Relaxed structures from a DFT study of the reaction O-Hf(OiPr)3* + H2O → O-Hf(OH)(OiPr)2* + iPrOH (co-reactant's ligand exchange; following O-H* + Hf(OiPr)4 → O-Hf(OiPr)3* + iPrOH; the grafted Hf is bonded to one O and one OH of the surface) on α-cristobalite SiO2(101) with 4.9 single silanols per nm²

They can include metastable forms and reference structures, such as a clean host or a free molecule. Learned potentials proposed many of the starting structures, and made any amorphous part.

A slab (C9H36HfO67Si32), relaxed in r2SCAN+rVV10 with the first 40 atoms held:
145
Lattice="12.8567 0 0 -2.0524 12.6918 0 0 0 25" pbc="T T F"
H 7.08 2.814 6
H 3.353 5.987 6
H -0.375 9.16 6
H 8.755 12.333 6
H 1.73 0.184 6.474
H 10.859 3.357 6.474
H 7.132 6.53 6.474
H 3.405 9.703 6.474
O 5.86 1.102 7.332
O 2.133 4.275 7.332
O 11.262 7.448 7.332
O 7.535 10.621 7.332
Si 6.589 2.542 7.355
Si 2.862 5.715 7.355
Si -0.866 8.888 7.355
Si 8.264 12.061 7.355
Si 2.254 0.295 7.843
O 9.267 0.518 7.774
Si 11.383 3.467 7.843
O 5.539 3.691 7.774
Si 7.656 6.64 7.843
O 1.812 6.864 7.774
Si 3.929 9.813 7.843
O 10.941 10.037 7.774
O 0 2.816 7.898
O 9.129 5.989 7.898
O 5.402 9.162 7.898
O 1.675 12.335 7.898
Si 5.232 0.017 8.345
O 2.383 1.84 8.29
Si 1.505 3.19 8.345
O 11.512 5.013 8.29
Si 10.634 6.363 8.345
O 7.785 8.186 8.29
Si 6.907 9.536 8.345
O 4.058 11.358 8.29
O 7.806 2.577 8.414
O 4.078 5.75 8.414
O 0.351 8.923 8.414
O 9.481 12.096 8.414
Si 9.106 1.719 8.853
O 10.407 2.676 8.864
Si 5.379 4.892 8.85
O 6.68 5.85 8.863
Si 1.651 8.063 8.852
O 2.952 9.021 8.863
Si 10.78 11.237 8.853
O -0.776 12.195 8.863
O 5.224 0.683 9.814
O 1.519 3.831 9.824
O 10.652 7.001 9.826
O 6.919 10.189 9.822
O 5.206 4.31 10.347
O 1.471 7.462 10.34
O 10.588 10.658 10.349
O 8.926 1.145 10.356
O 5.465 8.534 11.236
O 1.721 11.728 11.233
Si 4.546 0.456 11.259
O 0.05 2.188 11.252
Si 0.843 3.601 11.265
O 9.193 5.356 11.263
Si 9.983 6.771 11.27
Si 6.256 9.944 11.267
O 3.549 1.669 11.627
O -0.169 4.819 11.589
O 8.969 7.984 11.598
O 5.235 11.146 11.624
Si 9.403 1.361 11.891
Si 5.671 4.543 11.88
Si 1.942 7.707 11.873
Si 11.081 10.871 11.879
O 3.411 7.094 12.147
O -0.31 10.253 12.117
O 10.867 0.748 12.16
O 7.136 3.924 12.162
O 5.803 6.113 12.225
O 2.064 9.277 12.193
O -1.662 12.442 12.237
O 5.748 0.49 12.348
O 9.512 2.927 12.263
Si 12.419 1.126 12.384
O 1.991 3.627 12.401
Si 8.683 4.305 12.393
O 11.141 6.797 12.4
Si 4.959 7.48 12.368
O 7.421 9.97 12.389
Si 1.24 10.659 12.369
Si -0.386 5.939 12.742
Si 8.746 9.11 12.743
Si 4.997 12.312 12.713
O 8.34 0.58 12.84
Si 3.328 2.795 12.783
O 4.606 3.792 12.831
O 0.884 6.936 12.83
O 10.019 10.1 12.834
O 5.198 8.146 13.835
O 1.549 11.29 13.798
O -0.197 1.784 13.855
O 8.917 4.967 13.866
H 6.114 8.151 14.148
H 0.708 1.74 14.195
O 3.018 2.15 14.228
H 9.832 4.946 14.181
O -0.732 5.22 14.163
O 8.387 8.396 14.165
O 4.59 11.647 14.164
H 8.791 7.542 14.35
H -0.289 4.388 14.361
H 4.944 10.795 14.458
H 6.593 2.036 14.586
H 3.777 1.774 14.752
H -1.027 12.001 14.927
H 2.976 7.959 15.25
Hf 2.514 11.784 15.447
O 5.064 1.015 15.492
H 4.943 3.671 15.485
C 6.183 1.898 15.597
H -0.982 10.359 15.578
H 1.495 8.746 15.838
C -1.212 11.398 15.819
H 7.588 0.327 16.109
C 5.718 3.245 16.121
H 6.556 3.945 16.146
C 2.423 8.256 16.145
H 10.584 11.47 16.07
O 3.593 10.356 16.221
H 1.625 1.29 16.453
C 7.25 1.291 16.492
H 8.116 1.953 16.554
H 5.139 8.206 16.575
O 1.016 11.757 16.626
H 2.16 7.357 16.706
C 3.276 9.196 16.984
C -0.347 11.894 16.967
H 5.32 3.137 17.132
C 1.42 0.652 17.317
C 4.567 8.543 17.442
H 6.852 1.149 17.5
H 0.377 0.784 17.61
H 2.7 9.515 17.864
H -0.528 11.268 17.851
H 5.173 9.251 18.008
H 2.059 0.981 18.138
H 4.359 7.679 18.075

A slab (C9H36HfO67Si32), relaxed in r2SCAN+rVV10 with the first 40 atoms held:
145
Lattice="12.8567 0 0 -2.0524 12.6918 0 0 0 25" pbc="T T F"
H 7.08 2.814 6
H 3.353 5.987 6
H -0.375 9.16 6
H 8.755 12.333 6
H 1.73 0.184 6.474
H 10.859 3.357 6.474
H 7.132 6.53 6.474
H 3.405 9.703 6.474
O 5.86 1.102 7.332
O 2.133 4.275 7.332
O 11.262 7.448 7.332
O 7.535 10.621 7.332
Si 6.589 2.542 7.355
Si 2.862 5.715 7.355
Si -0.866 8.888 7.355
Si 8.264 12.061 7.355
Si 2.254 0.295 7.843
O 9.267 0.518 7.774
Si 11.383 3.467 7.843
O 5.539 3.691 7.774
Si 7.656 6.64 7.843
O 1.812 6.864 7.774
Si 3.929 9.813 7.843
O 10.941 10.037 7.774
O 0 2.816 7.898
O 9.129 5.989 7.898
O 5.402 9.162 7.898
O 1.675 12.335 7.898
Si 5.232 0.017 8.345
O 2.383 1.84 8.29
Si 1.505 3.19 8.345
O 11.512 5.013 8.29
Si 10.634 6.363 8.345
O 7.785 8.186 8.29
Si 6.907 9.536 8.345
O 4.058 11.358 8.29
O 7.806 2.577 8.414
O 4.078 5.75 8.414
O 0.351 8.923 8.414
O 9.481 12.096 8.414
Si 9.105 1.719 8.853
O 10.407 2.675 8.865
Si 5.379 4.893 8.851
O 6.68 5.85 8.863
Si 1.651 8.063 8.851
O 2.952 9.021 8.863
Si 10.78 11.238 8.853
O -0.776 12.195 8.863
O 5.228 0.69 9.811
O 1.518 3.825 9.826
O 10.651 6.999 9.827
O 6.921 10.187 9.822
O 5.206 4.314 10.348
O 1.472 7.456 10.338
O 10.585 10.662 10.35
O 8.921 1.142 10.355
O 5.477 8.52 11.234
O 1.725 11.719 11.2
Si 4.547 0.449 11.253
O 0.052 2.178 11.259
Si 0.846 3.592 11.27
O 9.204 5.344 11.263
Si 9.987 6.763 11.272
Si 6.262 9.934 11.267
O 3.547 1.655 11.636
O -0.166 4.81 11.595
O 8.97 7.973 11.606
O 5.234 11.129 11.627
Si 9.4 1.35 11.89
Si 5.675 4.538 11.882
Si 1.946 7.701 11.869
Si 11.084 10.866 11.879
O 3.416 7.091 12.143
O -0.304 10.249 12.103
O 10.865 0.735 12.15
O 7.14 3.919 12.158
O 5.805 6.106 12.241
O 2.069 9.272 12.183
O 5.746 0.473 12.347
O 9.511 2.913 12.27
Si 1.247 10.657 12.344
O -1.662 12.434 12.254
Si 12.415 1.117 12.388
O 1.995 3.618 12.403
Si 8.688 4.296 12.394
O 11.147 6.793 12.4
Si 4.963 7.475 12.37
O 7.428 9.965 12.388
Si -0.381 5.935 12.744
Si 8.751 9.103 12.747
Si 4.994 12.296 12.713
O 8.339 0.563 12.837
Si 3.331 2.786 12.789
O 4.611 3.781 12.829
O 0.89 6.931 12.828
O 10.029 10.089 12.835
O 5.199 8.153 13.834
O 1.566 11.306 13.761
O -0.22 1.778 13.861
O 8.92 4.959 13.866
H 0.672 1.714 14.231
O 3.028 2.151 14.238
H 9.834 4.938 14.184
O -0.727 5.223 14.168
H 6.111 8.137 14.157
O 8.389 8.4 14.172
O 4.586 11.625 14.164
H -0.28 4.395 14.373
H 8.814 7.561 14.378
H 4.941 10.765 14.429
H 6.618 2.066 14.545
H 3.796 1.808 14.771
H -0.651 12.319 15.043
H 2.977 8.046 15.224
Hf 2.484 11.846 15.421
O 5.103 1.057 15.486
H 4.988 3.707 15.474
C 6.229 1.933 15.565
H -0.825 9.969 15.725
H 1.44 8.752 15.77
H 7.632 0.355 16.058
C 5.78 3.285 16.093
H 6.62 3.984 16.089
C 2.371 8.285 16.101
H 10.54 10.829 16.127
C -0.55 12.073 16.112
O 3.44 10.426 16.329
C 7.311 1.325 16.439
C -1.253 10.75 16.358
O 0.833 11.94 16.398
H 8.184 1.98 16.473
H 2.118 7.353 16.611
H 5.065 8.329 16.647
H 12.731 0.674 16.698
H 1.475 1.441 16.745
C 0.928 0.516 16.939
C 3.144 9.217 17.02
H 5.411 3.185 17.116
H -1.14 10.452 17.403
H 6.939 1.196 17.459
C 4.443 8.598 17.503
H 2.518 9.471 17.886
H 1.013 0.285 18.003
H 4.246 7.694 18.083
H 4.993 9.301 18.129

A slab (C9H36HfO67Si32), relaxed in r2SCAN+rVV10 with the first 40 atoms held:
145
Lattice="12.8567 0 0 -2.0524 12.6918 0 0 0 25" pbc="T T F"
H 7.08 2.814 6
H 3.353 5.987 6
H -0.375 9.16 6
H 8.755 12.333 6
H 1.73 0.184 6.474
H 10.859 3.357 6.474
H 7.132 6.53 6.474
H 3.405 9.703 6.474
O 5.86 1.102 7.332
O 2.133 4.275 7.332
O 11.262 7.448 7.332
O 7.535 10.621 7.332
Si 6.589 2.542 7.355
Si 2.862 5.715 7.355
Si -0.866 8.888 7.355
Si 8.264 12.061 7.355
Si 2.254 0.294 7.843
O 9.266 0.518 7.774
Si 11.383 3.467 7.843
O 5.539 3.691 7.774
Si 7.656 6.64 7.843
O 1.812 6.864 7.774
Si 3.929 9.813 7.843
O 10.942 10.037 7.774
O 0 2.816 7.898
O 9.129 5.989 7.898
O 5.402 9.162 7.898
O 1.675 12.335 7.898
Si 5.232 0.017 8.345
O 2.383 1.84 8.29
Si 1.505 3.19 8.345
O 11.512 5.013 8.29
Si 10.634 6.363 8.345
O 7.785 8.186 8.29
Si 6.907 9.536 8.345
O 4.058 11.358 8.29
O 7.806 2.577 8.414
O 4.078 5.75 8.414
O 0.351 8.923 8.414
O 9.48 12.096 8.414
Si 9.106 1.719 8.853
O 10.407 2.676 8.865
Si 5.379 4.892 8.851
O 6.679 5.85 8.863
Si 1.651 8.063 8.852
O 2.952 9.021 8.863
Si 10.781 11.238 8.854
O -0.776 12.195 8.863
O 5.223 0.682 9.814
O 1.52 3.835 9.822
O 10.651 7.002 9.826
O 6.917 10.189 9.822
O 5.205 4.309 10.347
O 1.472 7.459 10.339
O 8.929 1.143 10.356
O 10.592 10.659 10.35
O 5.46 8.542 11.245
O 1.72 11.735 11.245
Si 4.547 0.461 11.262
O 0.052 2.192 11.252
Si 0.843 3.607 11.263
O 9.187 5.365 11.265
Si 9.981 6.777 11.27
Si 6.254 9.95 11.269
O 3.552 1.677 11.626
O -0.172 4.824 11.585
O 8.971 7.994 11.597
O 5.237 11.156 11.626
Si 9.407 1.367 11.889
Si 5.671 4.545 11.879
Si 1.942 7.706 11.871
Si 11.085 10.875 11.881
O 3.411 7.093 12.148
O -0.307 10.256 12.126
O 10.871 0.755 12.163
O 7.135 3.924 12.162
O 5.805 6.117 12.218
O 2.065 9.277 12.185
O -1.658 12.447 12.236
O 5.751 0.5 12.35
O 9.516 2.934 12.253
Si 12.424 1.131 12.385
O 1.991 3.636 12.398
Si 8.681 4.308 12.391
O 11.139 6.801 12.401
Si 4.957 7.481 12.371
O 7.421 9.977 12.39
Si 1.244 10.658 12.376
Si -0.387 5.942 12.739
Si 8.747 9.118 12.743
Si 5 12.323 12.714
O 8.345 0.589 12.84
Si 3.326 2.802 12.781
O 4.605 3.798 12.833
O 0.883 6.939 12.828
O 10.02 10.109 12.836
O 5.196 8.136 13.843
O 1.561 11.275 13.81
O -0.189 1.788 13.856
O 8.914 4.961 13.868
H 0.719 1.753 14.189
O 3.008 2.156 14.224
H 9.828 4.941 14.184
O -0.732 5.22 14.16
H 6.113 8.146 14.152
O 8.389 8.404 14.164
O 4.596 11.664 14.168
H -0.29 4.387 14.355
H 8.801 7.554 14.354
H 4.97 10.828 14.482
H 6.599 2.042 14.63
H 3.762 1.777 14.751
H -1.024 11.982 14.951
H 3.016 7.952 15.378
O 5.049 1.018 15.498
H 4.93 3.68 15.479
Hf 2.523 11.782 15.458
C 6.162 1.904 15.631
H -0.973 10.342 15.61
C -1.203 11.382 15.847
H 1.55 8.726 16.018
C 5.68 3.25 16.142
H 10.595 11.453 16.104
H 7.55 0.332 16.182
H 6.517 3.949 16.203
O 3.635 10.388 16.246
C 2.503 8.266 16.29
H 1.649 1.278 16.472
C 7.204 1.298 16.554
H 8.069 1.958 16.638
H 5.231 8.272 16.59
O 1.028 11.746 16.64
H 2.291 7.38 16.892
C -0.333 11.882 16.988
H 5.245 3.138 17.138
C 3.375 9.247 17.058
C 1.437 0.642 17.335
C 4.699 8.632 17.473
H 0.391 0.777 17.62
H 6.78 1.158 17.552
H -0.508 11.259 17.876
H 5.321 9.37 17.981
H 2.835 9.584 17.954
H 4.539 7.789 18.147
H 2.07 0.969 18.161

A slab (C9H38HfO68Si32), relaxed in r2SCAN+rVV10 with the first 40 atoms held:
148
Lattice="12.8567 0 0 -2.0524 12.6918 0 0 0 27.5" pbc="T T F"
H 7.08 2.814 6
H 3.353 5.987 6
H -0.375 9.16 6
H 8.755 12.333 6
H 1.73 0.184 6.474
H 10.859 3.357 6.474
H 7.132 6.53 6.474
H 3.405 9.703 6.474
O 5.86 1.102 7.332
O 2.133 4.275 7.332
O 11.262 7.448 7.332
O 7.535 10.621 7.332
Si 6.589 2.542 7.355
Si 2.862 5.715 7.355
Si -0.866 8.888 7.355
Si 8.264 12.061 7.355
Si 2.254 0.295 7.843
O 9.267 0.518 7.773
Si 11.383 3.467 7.843
O 5.539 3.691 7.773
Si 7.656 6.64 7.843
O 1.812 6.864 7.773
Si 3.929 9.813 7.843
O 10.941 10.037 7.773
O 0 2.816 7.898
O 9.129 5.989 7.898
O 5.402 9.162 7.898
O 1.675 12.335 7.898
Si 5.232 0.017 8.345
O 2.383 1.84 8.29
Si 1.505 3.19 8.345
O 11.512 5.013 8.29
Si 10.634 6.363 8.345
O 7.785 8.186 8.29
Si 6.907 9.536 8.345
O 4.058 11.358 8.29
O 7.806 2.577 8.414
O 4.078 5.75 8.414
O 0.351 8.923 8.414
O 9.481 12.096 8.414
Si 1.653 8.067 8.85
Si 9.108 1.721 8.852
O 10.406 2.68 8.863
Si 5.377 4.889 8.853
O 6.677 5.849 8.864
O 2.955 9.021 8.864
Si 10.781 11.237 8.855
O -0.776 12.195 8.862
O 5.223 0.685 9.809
O 1.518 3.854 9.81
O 10.648 7.006 9.825
O 6.902 10.17 9.831
O 5.19 4.292 10.343
O 8.95 1.145 10.357
O 1.478 7.493 10.352
O 10.596 10.659 10.353
O 0.075 2.196 11.241
O 1.745 11.708 11.228
Si 4.548 0.451 11.255
Si 0.85 3.618 11.252
O 9.151 5.388 11.251
Si 9.965 6.788 11.265
O 5.455 8.559 11.322
Si 6.248 9.973 11.288
O 3.534 1.656 11.605
O -0.183 4.822 11.57
O 8.968 8.015 11.593
O 5.24 11.192 11.616
Si 9.431 1.392 11.886
Si 5.652 4.507 11.88
Si 1.919 7.707 11.892
Si 11.089 10.885 11.884
O 7.128 3.912 12.149
O -0.301 10.274 12.132
O 10.892 0.791 12.186
O 9.528 2.964 12.231
O 5.773 6.086 12.207
O 3.393 7.115 12.201
O -1.654 12.454 12.232
O 5.755 0.508 12.333
O 2.035 9.268 12.298
Si 12.453 1.15 12.392
O 2.012 3.669 12.368
Si 8.668 4.321 12.378
O 11.119 6.792 12.401
Si 4.953 7.455 12.399
O 7.426 10.009 12.396
Si 1.241 10.703 12.412
Si -0.412 5.924 12.736
Si 8.745 9.139 12.741
Si 5.016 12.363 12.711
O 8.368 0.617 12.837
Si 3.302 2.77 12.773
O 4.604 3.744 12.843
O 0.859 6.923 12.83
O 10.026 10.115 12.841
O 1.591 11.342 13.816
O -0.121 1.813 13.851
O 8.898 4.979 13.852
O 5.216 8.032 13.912
H 0.807 1.797 14.143
O -0.757 5.189 14.147
H 2.593 9.194 14.124
O 2.897 2.099 14.175
H 9.807 4.94 14.18
H 6.149 8.116 14.164
O 8.364 8.417 14.156
O 4.661 11.691 14.166
H -0.333 4.343 14.328
H 8.808 7.589 14.368
H 6.65 2.272 14.485
H 3.565 1.525 14.676
H 5.337 11.57 14.843
H 3.895 8.949 14.895
O 3.007 9.335 14.992
H -0.887 11.678 15
H -0.813 9.962 15.427
O 4.674 0.836 15.519
C 6.71 2.142 15.567
Hf 2.638 11.526 15.574
H 7.35 1.282 15.786
C -1.068 10.956 15.801
H 4.722 2.826 15.941
H 7.181 3.033 15.99
H 6.391 9.951 15.969
H 10.724 10.972 16.047
C 5.327 1.935 16.16
H 6.774 11.604 16.52
H 1.779 0.747 16.734
O 1.146 11.184 16.72
C 6.471 10.604 16.845
O 4.159 11.221 16.768
C -0.226 11.306 17.02
H 4.635 8.588 17.223
C 1.539 0.022 17.517
H 7.271 10.207 17.473
C 5.142 10.657 17.59
C 5.365 1.728 17.663
H 0.486 0.134 17.782
H -0.448 10.59 17.824
H 5.965 0.848 17.907
H 4.357 1.578 18.052
C 4.708 9.279 18.067
H 5.801 2.599 18.158
H 2.146 0.249 18.395
H 3.729 9.338 18.543
H 5.264 11.308 18.469
H 5.424 8.87 18.784

A slab (C9H38HfO68Si32), relaxed in r2SCAN+rVV10 with the first 40 atoms held:
148
Lattice="12.8567 0 0 -2.0524 12.6918 0 0 0 27.5" pbc="T T F"
H 7.08 2.814 6
H 3.353 5.987 6
H -0.375 9.16 6
H 8.755 12.333 6
H 1.73 0.184 6.474
H 10.859 3.357 6.474
H 7.132 6.53 6.474
H 3.405 9.703 6.474
O 5.86 1.102 7.332
O 2.133 4.275 7.332
O 11.262 7.448 7.332
O 7.535 10.621 7.332
Si 6.589 2.542 7.355
Si 2.862 5.715 7.355
Si -0.866 8.888 7.355
Si 8.264 12.061 7.355
Si 2.254 0.295 7.843
O 9.267 0.518 7.773
Si 11.383 3.467 7.843
O 5.539 3.691 7.773
Si 7.656 6.64 7.843
O 1.812 6.864 7.773
Si 3.929 9.813 7.843
O 10.941 10.037 7.773
O 0 2.816 7.898
O 9.129 5.989 7.898
O 5.402 9.162 7.898
O 1.675 12.335 7.898
Si 5.232 0.017 8.345
O 2.383 1.84 8.29
Si 1.505 3.19 8.345
O 11.512 5.013 8.29
Si 10.634 6.363 8.345
O 7.785 8.186 8.29
Si 6.907 9.536 8.345
O 4.058 11.358 8.29
O 7.806 2.577 8.414
O 4.078 5.75 8.414
O 0.351 8.923 8.414
O 9.481 12.096 8.414
Si 1.652 8.067 8.849
Si 9.108 1.72 8.853
O 10.406 2.679 8.863
Si 5.377 4.889 8.853
O 6.677 5.85 8.864
O 2.955 9.02 8.865
Si 10.781 11.237 8.855
O -0.776 12.194 8.863
O 5.223 0.685 9.809
O 1.521 3.853 9.81
O 10.651 7.006 9.824
O 6.905 10.169 9.83
O 5.193 4.296 10.345
O 8.948 1.148 10.359
O 1.473 7.492 10.351
O 10.592 10.661 10.353
O 0.084 2.187 11.238
O 9.16 5.38 11.246
O 1.756 11.702 11.235
Si 4.556 0.448 11.259
Si 0.853 3.612 11.252
Si 9.97 6.782 11.265
O 5.461 8.556 11.321
Si 6.254 9.97 11.288
O 3.54 1.649 11.614
O -0.183 4.812 11.571
O 8.97 8.007 11.595
O 5.248 11.189 11.617
Si 9.431 1.389 11.889
Si 5.655 4.509 11.883
Si 1.919 7.7 11.889
Si 11.089 10.88 11.883
O -0.299 10.269 12.12
O 10.895 0.788 12.181
O 9.528 2.96 12.24
O 7.131 3.914 12.151
O 5.776 6.087 12.216
O 3.395 7.108 12.186
O -1.653 12.448 12.241
O 5.767 0.508 12.331
O 2.033 9.259 12.304
Si 12.455 1.146 12.391
O 2.015 3.665 12.368
Si 8.672 4.32 12.379
O 11.125 6.787 12.399
Si 4.953 7.455 12.397
O 7.434 10.004 12.394
Si 1.241 10.694 12.411
Si -0.409 5.916 12.736
Si 8.75 9.13 12.744
Si 5.023 12.355 12.717
O 8.374 0.611 12.844
Si 3.306 2.769 12.776
O 4.607 3.744 12.844
O 0.864 6.912 12.83
O 10.032 10.106 12.842
O -0.123 1.815 13.848
O 8.902 4.988 13.849
O 1.573 11.331 13.822
O 5.192 8.04 13.91
H 0.805 1.8 14.142
O -0.754 5.181 14.148
O 2.901 2.107 14.182
H 9.811 4.945 14.179
H 6.116 8.154 14.179
O 8.372 8.409 14.159
H 2.543 9.148 14.174
O 4.645 11.669 14.154
H -0.339 4.329 14.322
H 8.784 7.56 14.352
H 6.696 2.226 14.531
H 3.564 1.531 14.681
H 3.888 8.95 14.878
H 5.233 11.577 14.921
O 2.994 9.314 15.017
H -0.904 11.589 15.137
O 4.676 0.829 15.527
H -0.736 9.868 15.51
C 6.733 2.098 15.614
Hf 2.651 11.521 15.554
H 7.352 1.228 15.85
C -1.02 10.838 15.923
H 4.75 2.818 15.952
H 7.21 2.982 16.042
C 5.335 1.918 16.18
H 10.785 10.797 16.211
H 6.554 9.909 16.603
O 4.279 11.23 16.657
H 5.26 8.713 16.835
O 1.215 11.147 16.751
H 1.761 0.635 16.905
C -0.146 11.191 17.117
C 5.823 9.518 17.315
C 5.342 1.703 17.683
C -0.473 12.568 17.671
C 4.876 10.617 17.778
H 5.927 0.814 17.931
H -0.298 10.441 17.906
H -1.52 12.627 17.976
H 4.325 1.566 18.053
H 5.783 2.563 18.191
H 6.369 9.089 18.158
H 3.22 9.316 18.232
H 5.466 11.387 18.3
H 2.207 0.101 18.534
C 3.815 10.086 18.728
H 3.141 10.888 19.034
H 4.273 9.655 19.621

A slab (C9H38HfO68Si32), relaxed in r2SCAN+rVV10 with the first 40 atoms held:
148
Lattice="12.8567 0 0 -2.0524 12.6918 0 0 0 27.5" pbc="T T F"
H 7.08 2.814 6
H 3.353 5.987 6
H -0.375 9.16 6
H 8.755 12.333 6
H 1.73 0.184 6.474
H 10.859 3.357 6.474
H 7.132 6.53 6.474
H 3.405 9.703 6.474
O 5.86 1.102 7.332
O 2.133 4.275 7.332
O 11.262 7.448 7.332
O 7.535 10.621 7.332
Si 6.589 2.542 7.355
Si 2.862 5.715 7.355
Si -0.866 8.888 7.355
Si 8.264 12.061 7.355
Si 2.254 0.295 7.843
O 9.267 0.518 7.773
Si 11.383 3.467 7.843
O 5.539 3.691 7.773
Si 7.656 6.64 7.843
O 1.812 6.864 7.773
Si 3.929 9.813 7.843
O 10.941 10.037 7.773
O 0 2.816 7.898
O 9.129 5.989 7.898
O 5.402 9.162 7.898
O 1.675 12.335 7.898
Si 5.232 0.017 8.345
O 2.383 1.84 8.29
Si 1.505 3.19 8.345
O 11.512 5.013 8.29
Si 10.634 6.363 8.345
O 7.785 8.186 8.29
Si 6.907 9.536 8.345
O 4.058 11.358 8.29
O 7.806 2.577 8.414
O 4.078 5.75 8.414
O 0.351 8.923 8.414
O 9.481 12.096 8.414
Si 9.099 1.717 8.848
Si 5.382 4.894 8.845
O 10.408 2.667 8.867
O 6.68 5.853 8.863
Si 1.651 8.063 8.851
O 2.952 9.022 8.863
Si 10.78 11.237 8.855
O -0.776 12.195 8.863
O 5.235 0.69 9.814
O 10.676 7.005 9.823
O 6.928 10.198 9.819
O 1.505 3.78 9.851
O 8.844 1.133 10.331
O 5.228 4.303 10.339
O 1.488 7.452 10.337
O 10.593 10.655 10.35
O 9.33 5.272 11.245
O 5.525 8.489 11.204
O 1.762 11.708 11.208
Si 4.594 0.43 11.269
Si 0.903 3.577 11.335
Si 10.048 6.723 11.276
Si 6.298 9.907 11.269
O 0.132 2.162 11.434
O 8.982 7.886 11.627
O 3.604 1.629 11.698
O -0.096 4.799 11.674
O 5.253 11.071 11.679
Si 9.425 1.28 11.833
Si 5.766 4.528 11.848
O 10.88 0.603 11.907
Si 1.998 7.693 11.856
Si -1.75 10.831 11.879
O 7.231 3.901 12.089
O 3.469 7.067 12.106
O -0.27 10.219 12.066
O 5.883 6.093 12.211
O 2.128 9.266 12.168
O 9.583 2.83 12.254
Si 5.016 7.447 12.341
Si 1.274 10.631 12.328
O -1.656 12.385 12.301
O 5.801 0.443 12.352
Si 12.356 1.036 12.421
O 2.104 3.64 12.422
Si 8.784 4.228 12.365
O 11.209 6.788 12.398
O 7.474 9.918 12.377
Si 8.785 9.043 12.746
Si 5.039 12.263 12.741
O 8.403 0.504 12.833
Si 3.436 2.806 12.801
O 4.727 3.776 12.823
Si -0.319 5.952 12.796
O 0.958 6.946 12.843
O 10.075 10.008 12.823
O 9.001 4.888 13.841
O 5.243 8.116 13.809
O 1.569 11.269 13.762
O 12.22 1.536 13.941
H 6.159 8.126 14.122
H 9.91 4.863 14.172
O -0.658 5.317 14.247
O 8.415 8.36 14.182
O 4.629 11.644 14.218
O 3.176 2.255 14.304
H -0.035 2.163 14.383
H 8.823 7.51 14.377
H 5 10.805 14.528
H -0.024 4.692 14.646
H 7.308 1.923 14.739
H 3.908 1.792 14.816
H 6.131 3.235 14.901
H -1.057 11.578 14.873
H 1.828 2.992 15.041
H 3.061 7.858 15.185
O 0.937 3.319 15.316
Hf 2.508 11.665 15.438
C 6.763 2.539 15.455
H -0.796 9.93 15.471
O 4.987 0.912 15.61
H 1.557 8.619 15.745
C -1.159 10.924 15.742
H 7.491 3.118 16.026
H 10.636 10.848 15.988
C 2.485 8.139 16.068
O 3.619 10.258 16.21
H 0.856 3.116 16.252
H 1.388 0.844 16.365
C 5.918 1.683 16.379
H 5.187 8.12 16.548
H 2.218 7.23 16.613
O 1.007 11.502 16.608
H 6.573 0.982 16.917
H 4.5 3.226 16.868
C 3.305 9.077 16.941
C -0.372 11.492 16.911
C 1.237 0.215 17.246
C 5.147 2.515 17.389
C 4.597 8.434 17.411
H 0.178 0.238 17.511
H 2.706 9.37 17.815
H -0.51 10.85 17.792
H 4.526 1.877 18.021
H 5.83 3.079 18.026
H 4.389 7.556 18.026
H 5.184 9.14 18
H 1.821 0.617 18.075
